Relaxed surfaces of Ba3Nb8O11F2 (I4/mmm)

Miller indices refer to the conventional cell with roughly a = 4.2 Å, c = 38.2 Å. A slab's termination, or an adsorbate's site, needn't be the most stable one. Unless it was free, the lattice is the bulk crystal's, which may come from another functional.

A (001) slab (3 Ba, 2 F, 8 Nb and 11 O atoms), relaxed in r2SCAN:
24
Lattice="4.2358 0 0 0 4.2358 0 0 0 32.6112" pbc="T T F"
F 0 0 8.059
Ba 2.118 2.118 8.449
O 2.118 0 10.073
O 0 2.118 10.073
Nb 0 0 10.333
Nb 2.118 0 12.238
Nb 0 2.118 12.238
O 2.118 2.118 12.219
Nb 0 0 14.229
O 2.118 0 14.32
O 0 2.118 14.32
O 0 0 16.306
Ba 2.118 2.118 16.306
O 2.118 0 18.291
O 0 2.118 18.291
Nb 0 0 18.382
Nb 2.118 0 20.373
Nb 0 2.118 20.373
O 2.118 2.118 20.392
Nb 0 0 22.278
O 2.118 0 22.539
O 0 2.118 22.539
Ba 2.118 2.118 24.162
F 0 0 24.552

A (101) slab (9 Ba, 6 F, 24 Nb and 33 O atoms), relaxed in r2SCAN with the first 27 atoms held:
72
Lattice="4.2358 0 0 -2.1179 19.0197 0 0 0 28.186" pbc="T T F"
F 2.118 9.723 11.867
O 0 11.885 12.109
Nb 2.118 12.142 12.138
Nb 0 14.035 12.35
Nb 2.118 16.009 12.571
O 0 16.101 12.582
O 2.118 18.076 12.803
O 2.118 1.032 13.024
Nb 0 1.124 13.035
Nb 2.118 3.098 13.256
Nb 0 4.991 13.468
O 2.118 5.248 13.497
F 0 7.41 13.739
Ba 0 10.105 14.041
O 2.118 11.649 14.214
O 0 13.765 14.451
Nb 2.118 13.8 14.455
O 2.118 15.865 14.687
Ba 0 17.841 14.908
O 0 0.796 15.129
Nb 0 2.862 15.361
O 2.118 2.896 15.364
O 0 5.012 15.602
Ba 2.118 6.556 15.775
F 2.118 9.251 16.077
O 0 11.414 16.319
Nb 2.118 11.67 16.348
O 0 12.577 7.661
Nb 2.118 12.744 7.929
Nb 0 14.564 8.266
O 0 16.62 8.284
Nb 2.118 16.538 8.475
O 2.118 1.519 8.692
O 2.118 18.547 8.742
Nb 0 1.556 8.92
Nb 2.118 3.522 9.147
O 2.118 5.61 9.054
Nb 0 5.342 9.258
Ba 0 10.544 9.654
O 2.118 12.163 9.946
F 0 7.912 9.96
Nb 2.118 14.288 10.173
O 0 14.293 10.256
O 2.118 16.355 10.472
Ba 0 18.325 10.676
O 0 1.264 10.906
Nb 0 3.348 11.076
O 2.118 3.318 11.149
O 0 5.455 11.348
Ba 2.118 7.1 11.403
Nb 0 13.553 16.606
Nb 2.118 15.521 16.815
O 0 15.646 16.75
O 2.118 17.597 17.068
O 2.118 0.544 17.198
Nb 0 0.657 17.286
Nb 2.118 2.612 17.524
Nb 0 4.502 17.709
O 2.118 4.75 17.706
F 0 6.825 17.841
O 2.118 11.247 18.332
Ba 0 9.679 18.542
Nb 2.118 13.376 18.538
O 0 13.298 18.655
O 2.118 15.409 18.837
Ba 0 17.375 18.927
O 0 0.309 19.287
Nb 0 2.337 19.46
O 2.118 2.419 19.589
F 2.118 8.349 19.635
O 0 4.499 19.764
Ba 2.118 5.841 20.121

A (102) slab (15 Ba, 10 F, 40 Nb and 55 O atoms), relaxed in r2SCAN with the first 52 atoms held:
120
Lattice="4.2358 0 0 0 38.7405 0 0 0 27.724" pbc="T T F"
O 0 16.041 11.827
Nb 2.118 15.951 11.807
O 0 35.412 11.827
Ba 0 26.039 11.897
F 0 7.276 12.033
O 2.118 17.981 12.262
Ba 2.118 37.351 12.262
F 0 28.686 12.49
Ba 0 9.922 12.626
O 0 0.55 12.696
O 0 19.92 12.696
Nb 2.118 20.011 12.717
O 2.118 11.439 12.966
O 2.118 30.809 12.966
Nb 0 31.061 13.023
Nb 0 2.579 13.151
O 2.118 2.612 13.159
Nb 0 21.949 13.151
O 0 13.516 13.432
Nb 2.118 13.55 13.439
Nb 2.118 32.92 13.439
O 0 4.69 13.624
Nb 2.118 23.808 13.568
O 0 24.06 13.624
O 2.118 15.578 13.894
Nb 0 34.858 13.873
O 2.118 34.949 13.894
Ba 2.118 6.206 13.964
F 2.118 26.183 14.1
Ba 0 17.518 14.328
O 0 36.888 14.328
F 2.118 8.852 14.557
Ba 2.118 28.83 14.693
O 2.118 0.087 14.763
Nb 0 0.178 14.783
O 2.118 19.457 14.763
O 0 10.975 15.033
O 0 30.346 15.033
Nb 2.118 11.228 15.089
Nb 2.118 2.115 15.218
O 0 21.519 15.225
Nb 2.118 21.486 15.218
Nb 0 13.087 15.506
O 2.118 32.423 15.498
Nb 0 32.457 15.506
Nb 0 3.975 15.634
O 2.118 4.227 15.691
O 2.118 23.597 15.691
Nb 2.118 15.024 15.94
O 0 15.115 15.96
Ba 0 25.113 16.031
O 0 34.485 15.96
Ba 0 11.134 8.357
Ba 2.118 38.524 8.361
O 0 1.472 8.605
F 0 8.585 8.6
O 2.118 32.002 8.627
O 2.118 12.409 8.873
Nb 0 32.117 8.918
O 2.118 3.518 9.005
Nb 0 3.475 9.127
O 0 14.449 9.292
Nb 2.118 14.517 9.431
Nb 2.118 33.894 9.434
O 0 5.56 9.509
Ba 2.118 7.188 9.533
O 2.118 35.971 9.662
O 2.118 16.506 9.84
Nb 0 35.734 9.825
O 0 37.81 9.96
Ba 0 18.417 10.388
Ba 2.118 29.701 10.442
F 2.118 9.877 10.527
Nb 0 1.148 10.633
O 2.118 0.997 10.669
O 2.118 20.339 10.713
F 2.118 27.255 10.817
O 0 11.923 10.899
Nb 2.118 12.177 10.915
O 0 31.313 10.856
Nb 2.118 3.076 11.032
O 0 22.409 11.139
Nb 2.118 22.329 11.235
Nb 0 14.026 11.326
Nb 0 33.373 11.339
Nb 0 4.939 11.432
O 2.118 33.391 11.395
O 2.118 5.161 11.533
O 2.118 24.402 11.666
F 0 6.271 16.018
O 2.118 17.11 16.171
F 0 27.814 16.153
Ba 2.118 36.413 16.417
Nb 2.118 19.02 16.718
O 0 38.325 16.827
O 0 18.97 16.891
Ba 0 8.985 17.021
O 2.118 10.499 17.012
Nb 0 21.013 17.146
Nb 0 30.217 17.104
O 2.118 1.616 17.272
O 2.118 29.938 17.284
Nb 0 1.607 17.355
Nb 2.118 12.517 17.424
O 0 12.457 17.493
Nb 2.118 32.017 17.452
Nb 2.118 22.748 17.654
O 0 3.682 17.831
O 2.118 14.43 17.762
O 0 22.947 17.931
Nb 0 33.964 17.888
F 2.118 7.687 18.008
O 2.118 33.959 18.13
Ba 2.118 5.208 18.245
O 0 35.949 18.308
Nb 0 37.928 18.796
O 2.118 37.81 18.973
Nb 2.118 1.108 19.216
Nb 0 2.842 19.775
O 2.118 2.993 20.078

A (103) slab (9 Ba, 6 F, 24 Nb and 33 O atoms), relaxed in r2SCAN with the first 29 atoms held:
72
Lattice="4.2358 0 0 -2.1179 19.9408 0 0 0 27.8225" pbc="T T F"
Nb 0 2.961 11.81
O 2.118 3.206 11.893
O 0 9.987 11.937
Ba 0 16.567 11.915
Nb 2.118 10.231 12.02
O 2.118 18.451 12.548
F 0 5.268 12.586
Nb 0 12.038 12.627
Nb 0 0.48 13.211
O 2.118 0.513 13.222
Nb 2.118 13.92 13.26
O 0 14.008 13.289
Ba 0 7.839 13.45
O 0 2.531 13.9
O 2.118 9.312 13.945
O 2.118 15.892 13.923
Ba 2.118 4.004 14.395
O 0 11.33 14.623
Nb 2.118 11.363 14.634
O 0 17.776 14.556
Nb 2.118 17.864 14.585
Nb 0 19.746 15.218
F 2.118 6.575 15.259
O 2.118 13.333 15.297
Nb 0 1.612 15.825
O 2.118 1.856 15.908
Ba 0 15.217 15.93
O 0 8.637 15.952
Nb 2.118 8.882 16.035
O 0 11.636 7.742
Nb 2.118 11.727 8.039
Ba 0 18.148 8.146
O 2.118 19.785 8.57
Nb 0 13.441 8.732
O 2.118 1.842 9.203
O 0 15.485 9.165
Nb 0 1.771 9.323
F 0 6.717 9.289
Ba 0 9.225 9.29
Nb 2.118 15.23 9.298
O 2.118 17.274 9.664
O 0 3.768 9.943
O 2.118 10.747 9.899
Ba 2.118 5.333 10.087
O 0 12.729 10.629
Nb 2.118 12.757 10.568
O 0 19.095 10.58
Nb 2.118 19.247 10.556
Nb 2.118 1.179 11.167
O 2.118 14.738 11.279
F 2.118 7.996 11.382
F 0 3.865 16.455
O 2.118 17.115 16.576
Nb 0 10.71 16.689
O 0 12.714 17.216
O 0 19.075 17.214
Nb 2.118 19.066 17.299
Nb 2.118 12.749 17.448
Ba 0 6.473 17.725
O 2.118 14.674 17.767
O 2.118 8.013 17.879
O 0 1.143 17.981
Nb 2.118 9.991 18.448
Ba 2.118 2.61 18.532
Nb 2.118 16.565 18.512
F 2.118 5.107 18.563
O 0 9.933 18.578
O 0 16.403 18.709
O 2.118 11.925 19.1
Nb 0 18.405 19.107
Nb 0 0.114 19.836
O 2.118 0.251 20.155

A (103) slab (9 Ba, 6 F, 24 Nb and 33 O atoms), relaxed in r2SCAN with the first 40 atoms held:
72
Lattice="4.2358 0 0 -2.1179 19.9408 0 0 0 30.9959" pbc="T T F"
O 0 3.881 12.365
O 2.118 10.661 12.41
O 2.118 17.242 12.388
Ba 2.118 5.354 12.86
O 0 19.126 13.021
O 0 12.68 13.088
Nb 2.118 12.712 13.099
Nb 2.118 19.214 13.05
Nb 2.118 1.155 13.683
F 2.118 7.924 13.724
O 2.118 14.683 13.762
Nb 0 2.961 14.29
O 2.118 3.206 14.373
O 0 9.987 14.418
Ba 0 16.567 14.395
Nb 2.118 10.231 14.5
O 2.118 18.451 15.028
F 0 5.268 15.066
Nb 0 12.038 15.107
Nb 0 0.48 15.691
O 2.118 0.513 15.702
Nb 2.118 13.92 15.74
O 0 14.008 15.769
Ba 0 7.839 15.93
O 0 2.531 16.38
O 2.118 9.312 16.425
O 2.118 15.892 16.403
Ba 2.118 4.004 16.875
O 0 17.776 17.036
O 0 11.33 17.104
Nb 2.118 11.363 17.114
Nb 2.118 17.864 17.066
F 2.118 6.575 17.739
Nb 0 19.746 17.698
O 2.118 13.333 17.777
Nb 0 1.612 18.305
O 2.118 1.856 18.388
O 0 8.637 18.433
Ba 0 15.217 18.41
Nb 2.118 8.882 18.515
Ba 0 11.999 7.319
O 2.118 12.157 8.49
O 0 14.095 9.043
Nb 2.118 14.233 9.235
O 2.118 16.136 9.837
F 2.118 9.442 10.027
O 0 11.437 10.372
Nb 2.118 11.628 10.451
Ba 0 17.929 10.565
Nb 0 13.439 11.056
O 2.118 19.784 11.103
O 2.118 1.847 11.72
Ba 0 9.166 11.677
Nb 2.118 15.298 11.718
Nb 0 1.783 11.807
O 0 15.396 11.815
Nb 0 10.674 18.997
O 2.118 17.056 19.038
F 0 3.683 19.087
Nb 2.118 12.614 19.641
O 0 19.032 19.69
Nb 2.118 19.019 19.76
O 0 12.556 19.856
O 2.118 14.546 20.265
O 0 1.096 20.376
Nb 2.118 16.474 20.957
Ba 2.118 2.708 21.064
O 0 16.358 21.148
Nb 0 18.372 21.591
Nb 0 0.193 22.223
O 2.118 0.326 22.488
F 0 2.455 22.603
